Relaxed structures: Pm-3m TiRu(100) on Fm-3m KCl(100)

2 cells of TiRu(100) on 1 of KCl(100), with [01-1] along [011]; the film is strained by +1.8% and +1.8% in the plane and −0.4% along its normal. The learned potential PET-MAD placed the film on the substrate, for up to three pairs of terminations. DFT then relaxed up to 6 Å on each side of the interface, with the rest of the substrate held and the rest of the film rigid, and the same atoms of each slab alone.

The interface (6 Cl, 6 K, 8 Ru and 8 Ti atoms), relaxed in r2SCAN+rVV10:
28
Lattice="4.4126 0 0 0 4.4126 0 0 0 43.2" pbc="T T F"
Cl 4.41 0.002 7.347
K 2.205 2.208 7.373
K 0.007 0.005 10.465
Cl 2.209 2.209 10.465
Cl 0 0 13.589
K 2.206 2.206 13.589
K 0 0 16.709
Cl 2.206 2.206 16.709
K 2.187 2.196 19.843
Cl 4.394 4.402 19.794
K 4.374 4.391 22.854
Cl 2.166 2.173 23.091
Ru 3.155 1.136 25.577
Ru 1.079 3.211 25.582
Ti 0.989 1.042 26.787
Ti 3.245 3.3 26.785
Ru 3.222 1.064 28.451
Ru 1.011 3.275 28.451
Ti 3.219 3.272 29.85
Ti 1.013 1.065 29.85
Ru 3.219 1.065 31.429
Ru 1.013 3.271 31.429
Ti 1.013 1.067 32.916
Ti 3.22 3.273 32.916
Ru 3.219 1.059 34.513
Ru 1.013 3.265 34.513
Ti 1.016 1.066 35.862
Ti 3.222 3.272 35.862

The strained slab of Pm-3m TiRu(100) alone (8 Ru and 8 Ti atoms), relaxed in r2SCAN+rVV10:
16
Lattice="4.4126 0 0 0 4.4126 0 0 0 24" pbc="T T F"
Ru 3.219 1.063 6.883
Ru 1.012 3.27 6.883
Ti 1.012 1.063 8.07
Ti 3.218 3.27 8.07
Ru 3.218 1.063 9.74
Ru 1.012 3.27 9.74
Ti 1.012 1.063 11.137
Ti 3.218 3.27 11.137
Ru 3.218 1.063 12.715
Ru 1.012 3.269 12.715
Ti 1.012 1.065 14.203
Ti 3.219 3.272 14.203
Ru 3.218 1.058 15.8
Ru 1.012 3.264 15.8
Ti 1.015 1.064 17.149
Ti 3.221 3.27 17.149

The interface (6 Cl, 6 K, 8 Ru and 8 Ti atoms), relaxed in r2SCAN+rVV10:
28
Lattice="4.4126 0 0 0 4.4126 0 0 0 43.2" pbc="T T F"
Cl 4.41 0.002 7.104
K 2.205 2.208 7.13
K 0.007 0.005 10.222
Cl 2.209 2.209 10.223
Cl 0 0 13.347
K 2.206 2.206 13.347
K 0 0 16.467
Cl 2.206 2.206 16.467
K 2.199 2.193 19.617
Cl 4.406 4.399 19.569
K 4.404 4.386 22.64
Cl 2.197 2.179 22.797
Ti 2.194 2.177 25.671
Ti 4.401 4.383 25.878
Ru 4.401 2.177 27.126
Ru 2.194 4.383 27.126
Ti 2.194 2.177 28.747
Ti 4.401 4.383 28.758
Ru 4.401 2.177 30.187
Ru 2.194 4.383 30.187
Ti 2.193 2.177 31.772
Ti 4.4 4.383 31.772
Ru 4.404 2.177 33.22
Ru 2.198 4.383 33.22
Ti 2.196 2.173 34.871
Ti 4.402 4.379 34.871
Ru 4.404 2.176 36.07
Ru 2.198 4.382 36.07

The strained slab of Pm-3m TiRu(100) alone (8 Ru and 8 Ti atoms), relaxed in r2SCAN+rVV10:
16
Lattice="4.4126 0 0 0 4.4126 0 0 0 24" pbc="T T F"
Ti 2.194 2.175 6.858
Ti 4.4 4.381 6.858
Ru 4.401 2.177 8.199
Ru 2.195 4.384 8.199
Ti 2.194 2.177 9.832
Ti 4.401 4.383 9.832
Ru 4.4 2.177 11.262
Ru 2.194 4.383 11.262
Ti 2.193 2.178 12.85
Ti 4.399 4.384 12.85
Ru 4.404 2.178 14.297
Ru 2.197 4.384 14.297
Ti 2.195 2.174 15.948
Ti 4.402 4.38 15.948
Ru 4.404 2.177 17.148
Ru 2.198 4.383 17.148
